Relaxed crystal structures

Na5IO6 (C2/m), relaxed in r2SCAN:
{"group": "C2/m", "cell": {"a": 5.724, "b": 9.756, "c": 5.628, "beta": 111.1}, "sites": [["Na", "2a", 0, 0, 0], ["Na", "4g", 0, 0.3294, 0], ["Na", "4h", 0, 0.166, 0.5], ["I", "2d", 0, 0.5, 0.5], ["O", "4i", 0.298, 0, 0.7016], ["O", "8j", 0.2078, 0.3617, 0.7146]]}

NaCoO2 (P63/mmc), relaxed in r2SCANh:
{"group": "P6_3/mmc", "cell": {"a": 2.861, "c": 10.425}, "sites": [["Na", "2c", "1/3", "2/3", 0.25], ["Co", "2a", 0, 0, 0], ["O", "4f", "1/3", "2/3", 0.5946]]}
